Relaxed structures from a DFT study of interstitial O next to interstitial O in Si3N4 (P63/m)

They can include metastable forms, forms that only their symmetry keeps from distorting, and reference structures, such as a clean host or a free molecule. Many lattices were held, and may come from another functional. Learned potentials proposed many of the starting structures, and made any amorphous part.

A supercell with the defect (48 N, 2 O and 36 Si atoms), relaxed in r2SCAN:
86
Lattice="3.8027 -6.5865 -5.8122 3.8027 6.5865 -5.8122 7.6055 0 5.8122" pbc="T T T"
N 10.029 -0.206 -9.454
N 6.216 -1.985 -9.448
N 6.602 2.148 -9.439
N 8.597 -2.138 -8.002
Si 5.324 -1.524 -8.029
Si 10.036 -1.169 -8.004
N 5.231 0.206 -7.993
Si 7.391 2.673 -7.99
Si 7.757 -2.59 -6.562
N 6.134 -1.99 -6.566
N 10.105 -0.186 -6.597
Si 5.188 1.161 -6.559
Si 9.846 1.512 -6.539
N 6.607 2.155 -6.539
N 8.515 -1.81 -5.226
Si 5.232 -1.498 -5.165
N 5.208 -4.581 -5.065
Si 3.582 -3.937 -5.086
N 3.69 -2.216 -5.132
N 11.393 -2.239 -5.115
Si 12.989 -1.55 -5.079
Si 10.118 -1.088 -5.121
N 5.166 0.224 -5.111
N 12.844 0.175 -5.08
N 9 1.948 -5.09
Si 7.408 2.643 -5.085
N 4.825 4.432 -5.071
N 7.609 4.365 -5.094
Si 6.242 5.428 -5.095
N 6.003 -1.907 -3.704
Si 7.666 -1.783 -3.743
N 10.272 -0.169 -3.683
Si 5.962 -5.095 -3.624
N 7.747 -4.525 -3.594
N 2.392 -0.188 -3.622
Si 5.174 1.148 -3.636
Si 12.781 1.136 -3.633
Si 9.867 1.508 -3.639
N 6.597 2.139 -3.638
N 3.819 2.212 -3.611
N 11.438 2.222 -3.619
Si 4.003 3.927 -3.632
N 9.995 4.577 -3.613
N 8.236 -3.387 -3.477
O 8.159 -0.71 -2.696
N 5.202 -4.599 -2.174
Si 11.22 -3.901 -2.165
N 3.765 -2.197 -2.155
N 11.351 -2.183 -2.247
Si 5.336 -1.503 -2.169
Si 2.406 -1.127 -2.169
Si 9.867 -1.118 -2.178
N 5.163 0.221 -2.161
N 1.429 2.016 -2.158
N 9.024 1.989 -2.193
Si 7.414 2.624 -2.187
N 7.58 4.347 -2.188
Si 9.172 4.99 -2.155
O 9.07 -2.491 -1.573
N 6.25 -2.023 -0.761
Si 9.033 -5.479 -0.715
N 10.478 -4.543 -0.719
N 7.639 -4.433 -0.711
N 2.422 -0.176 -0.712
N 9.992 -0.172 -0.709
Si 5.195 1.165 -0.715
Si 9.847 1.536 -0.73
Si 2.24 1.554 -0.709
N 6.616 2.141 -0.721
N 11.434 2.215 -0.734
Si 11.619 3.921 -0.695
N 10.016 4.57 -0.708
Si 7.835 -2.735 -0.58
N 3.838 2.252 -0.617
Si 5.409 -1.585 0.709
Si 9.95 -1.137 0.724
N 5.255 0.142 0.696
N 9.036 2 0.724
Si 7.44 2.632 0.725
N 8.542 -2.118 0.855
Si 5.397 0.963 2.184
Si 9.833 1.537 2.192
N 6.735 2.009 2.181
Si 7.794 -2.659 2.266
N 8.606 -2.131 3.687
N 5.249 0.13 3.659

A supercell with the defect (48 N, 2 O and 36 Si atoms), relaxed in HSE06:
86
Lattice="3.8027 -6.5865 -5.8122 3.8027 6.5865 -5.8122 7.6055 0 5.8122" pbc="T T T"
N 10.025 -0.209 -9.455
N 6.217 -1.985 -9.448
N 6.601 2.149 -9.439
N 8.599 -2.14 -8.001
Si 5.324 -1.524 -8.03
Si 10.036 -1.17 -8.004
N 5.231 0.206 -7.992
Si 7.389 2.674 -7.99
Si 7.76 -2.59 -6.561
N 6.137 -1.989 -6.566
N 10.104 -0.184 -6.598
Si 5.187 1.162 -6.558
Si 9.847 1.515 -6.537
N 6.606 2.157 -6.539
N 8.518 -1.814 -5.224
Si 5.234 -1.496 -5.166
N 5.206 -4.583 -5.064
Si 3.58 -3.936 -5.086
N 3.692 -2.216 -5.132
N 11.392 -2.237 -5.117
Si 12.989 -1.552 -5.079
Si 10.116 -1.085 -5.121
N 5.166 0.225 -5.11
N 12.843 0.175 -5.079
N 9.001 1.952 -5.089
Si 7.407 2.644 -5.085
N 4.827 4.429 -5.07
N 7.61 4.366 -5.095
Si 6.243 5.426 -5.097
N 6.005 -1.901 -3.704
Si 7.668 -1.788 -3.747
N 10.273 -0.167 -3.682
Si 5.953 -5.102 -3.623
N 7.742 -4.532 -3.591
N 2.393 -0.187 -3.623
Si 5.173 1.149 -3.636
Si 12.779 1.135 -3.632
Si 9.867 1.51 -3.637
N 6.596 2.141 -3.639
N 3.818 2.211 -3.61
N 11.438 2.223 -3.618
Si 4.004 3.926 -3.631
N 9.998 4.58 -3.614
N 8.223 -3.405 -3.481
O 8.166 -0.719 -2.701
N 5.201 -4.599 -2.173
Si 11.217 -3.898 -2.165
N 3.767 -2.196 -2.155
N 11.35 -2.181 -2.249
Si 5.338 -1.501 -2.168
Si 2.409 -1.126 -2.171
Si 9.864 -1.117 -2.178
N 5.164 0.221 -2.16
N 1.425 2.016 -2.157
N 9.022 1.99 -2.192
Si 7.412 2.625 -2.187
N 7.58 4.347 -2.189
Si 9.173 4.989 -2.155
O 9.07 -2.488 -1.575
N 6.253 -2.023 -0.761
Si 9.032 -5.479 -0.713
N 10.477 -4.541 -0.718
N 7.641 -4.432 -0.71
N 2.422 -0.175 -0.713
N 9.993 -0.17 -0.71
Si 5.193 1.167 -0.714
Si 9.847 1.538 -0.729
Si 2.24 1.555 -0.71
N 6.614 2.143 -0.721
N 11.434 2.216 -0.734
Si 11.621 3.92 -0.694
N 10.018 4.57 -0.709
Si 7.84 -2.733 -0.58
N 3.836 2.252 -0.615
Si 5.411 -1.586 0.708
Si 9.954 -1.136 0.722
N 5.255 0.142 0.696
N 9.034 2 0.725
Si 7.438 2.635 0.724
N 8.546 -2.117 0.856
Si 5.4 0.959 2.186
Si 9.832 1.538 2.193
N 6.732 2.012 2.182
Si 7.797 -2.658 2.267
N 8.61 -2.133 3.687
N 5.249 0.129 3.661

A supercell with the defect (48 N, 2 O and 36 Si atoms), relaxed in PBEsol:
86
Lattice="3.8027 -6.5865 -5.8122 3.8027 6.5865 -5.8122 7.6055 0 5.8122" pbc="T T T"
N 10.047 -0.18 -9.454
N 6.223 -2 -9.448
N 6.585 2.137 -9.439
N 8.608 -2.128 -8.002
Si 5.327 -1.543 -8.031
Si 10.045 -1.151 -8.007
N 5.23 0.189 -7.991
Si 7.374 2.67 -7.991
Si 7.769 -2.588 -6.562
N 6.137 -2.01 -6.567
N 10.116 -0.17 -6.596
Si 5.181 1.144 -6.557
Si 9.839 1.529 -6.537
N 6.595 2.148 -6.538
N 8.516 -1.784 -5.229
Si 5.235 -1.521 -5.166
N 5.204 -4.566 -5.064
Si 3.567 -3.945 -5.084
N 3.684 -2.224 -5.134
N 11.386 -2.245 -5.116
Si 12.989 -1.572 -5.079
Si 10.127 -1.076 -5.121
N 5.165 0.204 -5.108
N 12.835 0.156 -5.081
N 8.989 1.959 -5.088
Si 7.39 2.646 -5.084
N 4.838 4.441 -5.069
N 7.605 4.365 -5.093
Si 6.253 5.448 -5.094
N 6.009 -1.94 -3.701
Si 7.677 -1.766 -3.734
N 10.286 -0.157 -3.679
Si 5.979 -5.06 -3.621
N 7.765 -4.496 -3.591
N 2.399 -0.175 -3.625
Si 5.165 1.132 -3.636
Si 12.765 1.117 -3.633
Si 9.858 1.522 -3.638
N 6.584 2.133 -3.637
N 3.822 2.211 -3.609
N 11.436 2.223 -3.621
Si 4.018 3.926 -3.632
N 10 4.567 -3.614
N 8.282 -3.363 -3.479
O 8.158 -0.68 -2.675
N 11.344 -2.183 -2.255
N 5.194 -4.584 -2.171
Si 11.201 -3.903 -2.165
N 3.759 -2.201 -2.155
Si 5.337 -1.522 -2.168
Si 2.416 -1.113 -2.17
Si 9.876 -1.108 -2.183
N 5.156 0.204 -2.162
N 1.422 2.034 -2.158
N 9.016 2.004 -2.192
Si 7.397 2.623 -2.186
N 7.574 4.344 -2.188
Si 9.173 4.971 -2.154
O 9.084 -2.505 -1.588
N 6.252 -2.037 -0.762
Si 9.02 -5.496 -0.716
N 10.472 -4.562 -0.719
N 7.64 -4.432 -0.714
N 2.43 -0.158 -0.714
N 10.003 -0.163 -0.713
Si 5.182 1.152 -0.715
Si 9.845 1.55 -0.731
Si 2.236 1.574 -0.709
N 6.603 2.132 -0.721
N 11.438 2.214 -0.734
Si 11.634 3.92 -0.693
N 10.023 4.555 -0.708
Si 7.841 -2.734 -0.584
N 3.841 2.257 -0.609
Si 5.411 -1.601 0.709
Si 9.959 -1.125 0.722
N 5.242 0.127 0.692
N 9.033 2.012 0.722
Si 7.425 2.625 0.726
N 8.547 -2.106 0.85
Si 5.385 0.949 2.183
Si 9.828 1.553 2.192
N 6.737 1.983 2.183
Si 7.806 -2.658 2.267
N 8.617 -2.123 3.687
N 5.234 0.113 3.66

A supercell with the defect (48 N, 2 O and 36 Si atoms), relaxed in RPBE:
86
Lattice="3.8027 -6.5865 -5.8122 3.8027 6.5865 -5.8122 7.6055 0 5.8122" pbc="T T T"
N 10.041 -0.182 -9.454
N 6.222 -1.997 -9.448
N 6.592 2.133 -9.439
N 8.603 -2.122 -8.002
Si 5.326 -1.542 -8.03
Si 10.043 -1.152 -8.007
N 5.237 0.189 -7.99
Si 7.376 2.667 -7.99
Si 7.767 -2.584 -6.562
N 6.134 -2.01 -6.566
N 10.118 -0.171 -6.597
Si 5.185 1.143 -6.555
Si 9.84 1.526 -6.536
N 6.6 2.143 -6.536
N 8.508 -1.769 -5.232
Si 5.233 -1.523 -5.164
N 5.205 -4.569 -5.064
Si 3.57 -3.948 -5.085
N 3.68 -2.225 -5.134
N 11.382 -2.248 -5.115
Si 12.987 -1.571 -5.078
Si 10.123 -1.077 -5.121
N 5.17 0.202 -5.105
N 12.84 0.157 -5.08
N 8.99 1.953 -5.087
Si 7.393 2.643 -5.083
N 4.833 4.446 -5.07
N 7.603 4.364 -5.093
Si 6.25 5.447 -5.094
N 6.005 -1.952 -3.699
Si 7.672 -1.76 -3.733
N 10.288 -0.159 -3.677
Si 5.974 -5.065 -3.62
N 7.761 -4.5 -3.594
N 2.396 -0.175 -3.624
Si 5.168 1.132 -3.635
Si 12.77 1.118 -3.632
Si 9.862 1.522 -3.637
N 6.588 2.13 -3.636
N 3.825 2.213 -3.609
N 11.44 2.224 -3.621
Si 4.016 3.929 -3.632
N 9.998 4.569 -3.614
N 8.284 -3.363 -3.493
O 8.138 -0.662 -2.676
N 11.345 -2.185 -2.255
N 5.194 -4.59 -2.17
Si 11.208 -3.907 -2.165
N 3.756 -2.202 -2.154
Si 5.334 -1.522 -2.169
Si 2.412 -1.113 -2.169
Si 9.875 -1.106 -2.183
N 5.155 0.203 -2.162
N 1.427 2.031 -2.158
N 9.021 2.006 -2.192
Si 7.401 2.621 -2.186
N 7.572 4.344 -2.188
Si 9.172 4.973 -2.155
O 9.075 -2.502 -1.595
N 6.249 -2.036 -0.763
Si 9.023 -5.496 -0.715
N 10.478 -4.568 -0.72
N 7.641 -4.431 -0.711
N 2.427 -0.158 -0.713
N 10.004 -0.162 -0.712
Si 5.185 1.152 -0.716
Si 9.849 1.55 -0.731
Si 2.24 1.573 -0.708
N 6.61 2.126 -0.721
N 11.442 2.214 -0.733
Si 11.631 3.923 -0.693
N 10.021 4.558 -0.708
Si 7.837 -2.731 -0.583
N 3.845 2.259 -0.609
Si 5.409 -1.599 0.709
Si 9.957 -1.124 0.723
N 5.246 0.128 0.692
N 9.036 2.01 0.722
Si 7.429 2.621 0.726
N 8.539 -2.096 0.849
Si 5.387 0.95 2.183
Si 9.831 1.551 2.193
N 6.746 1.974 2.183
Si 7.803 -2.654 2.266
N 8.61 -2.116 3.686
N 5.237 0.115 3.66
